Relaxed structures: P4mm BaTiO3(110) on Fd-3m Si(100)

2 cells of BaTiO3(110) on 3 of Si(100), with [001] along [011]; the film is strained by +2.4% and −4.9% in the plane and +1.9% along its normal. The learned potential PET-MAD placed the film on the substrate, for up to three pairs of terminations. DFT then relaxed up to 6 Å on each side of the interface, with the rest of the substrate held and the rest of the film rigid, and the same atoms of each slab alone.

The interface (14 Ba, 6 H, 42 O, 51 Si and 14 Ti atoms), relaxed in r2SCAN+rVV10:
127
Lattice="3.8403 0 0 0 11.5209 0 0 0 57.6" pbc="T T F"
H 1.923 1.66 6.719
H 1.923 5.5 6.719
H 1.923 9.34 6.719
H 1.915 3.691 7.869
H 1.915 7.531 7.869
H 1.915 11.371 7.869
Si 1.92 2.223 8.093
Si 1.92 6.063 8.093
Si 1.92 9.904 8.093
Si 3.839 1.896 9.384
Si 3.839 5.736 9.384
Si 3.839 9.576 9.384
Si 0 3.818 10.74
Si 0 7.658 10.74
Si 0 11.498 10.74
Si 1.92 0.002 12.096
Si 1.92 3.842 12.096
Si 1.92 7.683 12.096
Si 1.92 1.92 13.451
Si 1.92 5.76 13.451
Si 1.92 9.601 13.451
Si 0 1.92 14.809
Si 0 5.76 14.809
Si 0 9.601 14.809
Si 0 0 16.166
Si 0 3.84 16.166
Si 0 7.681 16.166
Si 1.92 0 17.524
Si 1.92 3.84 17.524
Si 1.92 7.681 17.524
Si 1.92 1.92 18.882
Si 1.92 5.76 18.882
Si 1.92 9.601 18.882
Si 0 1.92 20.24
Si 0 5.76 20.24
Si 0 9.601 20.24
Si 0 0 21.597
Si 0 3.84 21.597
Si 0 7.681 21.597
Si 1.92 0 22.955
Si 1.92 3.84 22.955
Si 1.92 7.681 22.955
Si 1.92 1.92 24.313
Si 1.92 5.76 24.313
Si 1.92 9.601 24.313
Si 0 5.744 25.618
Si 0 1.887 25.716
Si 0 9.618 25.696
Si 0 3.869 27.003
Si 0 7.638 26.967
Si 0 11.496 27.168
Si 1.92 7.503 28.312
Si 1.92 4.003 28.37
Si 1.92 11.466 28.632
Si 1.923 2.067 29.603
Si 1.925 9.348 29.659
Si 1.922 5.797 29.893
O 1.923 2.455 31.201
O 1.923 8.943 31.251
Ba 0.003 4.279 32.366
O 0.003 7.207 32.477
O 0.003 1.253 32.632
Ti 1.924 7.243 32.622
Ba 0.003 10.057 32.594
Ti 1.923 1.453 32.847
O 1.924 5.741 33.743
O 1.923 2.838 33.986
O 1.923 8.576 33.984
O 1.924 11.456 33.979
O 0.004 4.328 35.312
Ba 0.003 7.106 35.412
O 0.004 10.036 35.406
Ba 0.003 1.331 35.516
Ti 1.924 4.229 35.496
Ti 1.924 9.936 35.5
O 1.926 2.872 36.781
O 1.924 5.687 36.846
O 1.927 8.591 36.807
O 1.925 11.449 36.889
Ti 1.91 1.207 38.318
O 0.016 1.425 38.308
Ba 3.838 4.179 38.319
Ti 1.91 6.967 38.318
O 0.016 7.186 38.308
Ba 3.838 9.94 38.319
O 1.929 5.731 39.697
O 1.929 11.491 39.697
O 1.93 2.846 39.79
O 1.93 8.607 39.79
Ba 3.838 1.299 41.183
Ti 1.91 4.087 41.183
O 0.016 4.306 41.172
Ba 3.838 7.059 41.183
Ti 1.91 9.847 41.183
O 0.016 10.066 41.172
O 1.929 2.85 42.562
O 1.929 8.611 42.562
O 1.93 5.727 42.655
O 1.93 11.487 42.655
Ti 1.91 1.207 44.047
O 0.016 1.425 44.037
Ba 3.838 4.179 44.048
Ti 1.91 6.967 44.047
O 0.016 7.186 44.037
Ba 3.838 9.94 44.048
O 1.929 5.731 45.426
O 1.929 11.491 45.426
O 1.93 2.846 45.519
O 1.93 8.607 45.519
Ba 0.004 1.375 46.87
O 0.009 4.275 46.893
Ti 1.919 4.273 46.913
Ba 0.004 7.136 46.87
O 0.009 10.036 46.893
Ti 1.919 10.034 46.913
O 1.926 2.808 48.29
O 1.929 5.588 48.34
O 1.926 8.568 48.29
O 1.929 11.349 48.34
Ti 1.926 1.648 49.709
Ti 1.926 7.408 49.709
O 0.009 1.215 49.824
O 0.009 6.975 49.824
Ba 0.007 4.332 49.858
Ba 0.007 10.093 49.858
O 1.927 2.858 50.945
O 1.927 8.618 50.945

The strained slab of P4mm BaTiO3(110) alone (14 Ba, 42 O and 14 Ti atoms), relaxed in r2SCAN+rVV10:
70
Lattice="3.8403 0 0 0 11.5209 0 0 0 33.6" pbc="T T F"
O 1.926 2.81 7.048
O 1.926 8.572 7.048
O 0.006 1.137 8.154
Ba 0.005 4.254 8.158
O 0.006 6.897 8.153
Ba 0.005 10.015 8.158
Ti 1.925 1.579 8.26
Ti 1.925 7.34 8.259
O 1.926 2.716 9.698
O 1.926 5.505 9.652
O 1.925 8.477 9.698
O 1.926 11.266 9.652
Ba 0.004 1.298 11.094
O 0.007 4.176 11.084
Ti 1.921 4.202 11.086
Ba 0.003 7.058 11.093
O 0.006 9.937 11.083
Ti 1.921 9.962 11.086
O 1.928 2.766 12.486
O 1.927 5.634 12.527
O 1.928 8.526 12.486
O 1.927 11.395 12.527
Ti 1.91 1.155 13.937
O 0.016 1.374 13.926
Ba 3.837 4.128 13.937
Ti 1.91 6.916 13.937
O 0.016 7.134 13.926
Ba 3.837 9.888 13.937
O 1.929 5.679 15.316
O 1.929 11.44 15.316
O 1.93 2.795 15.409
O 1.93 8.555 15.409
Ba 3.837 1.247 16.802
Ti 1.91 4.035 16.801
O 0.016 4.254 16.791
Ba 3.837 7.008 16.802
Ti 1.91 9.796 16.801
O 0.016 10.014 16.791
O 1.929 2.799 18.18
O 1.929 8.559 18.18
O 1.93 5.675 18.273
O 1.93 11.435 18.273
Ti 1.91 1.155 19.666
O 0.016 1.374 19.655
Ba 3.837 4.128 19.666
Ti 1.91 6.916 19.666
O 0.016 7.134 19.655
Ba 3.837 9.888 19.666
O 1.929 5.679 21.044
O 1.929 11.44 21.044
O 1.93 2.795 21.137
O 1.93 8.555 21.137
Ba 0.003 1.324 22.488
O 0.009 4.224 22.511
Ti 1.918 4.222 22.532
Ba 0.003 7.084 22.488
O 0.009 9.984 22.511
Ti 1.918 9.982 22.532
O 1.925 2.756 23.909
O 1.925 8.517 23.909
O 1.929 5.537 23.959
O 1.929 11.297 23.959
Ti 1.926 1.596 25.328
Ti 1.926 7.357 25.328
O 0.009 1.163 25.442
O 0.009 6.924 25.442
Ba 0.007 4.281 25.476
Ba 0.007 10.041 25.476
O 1.927 2.806 26.563
O 1.927 8.567 26.563
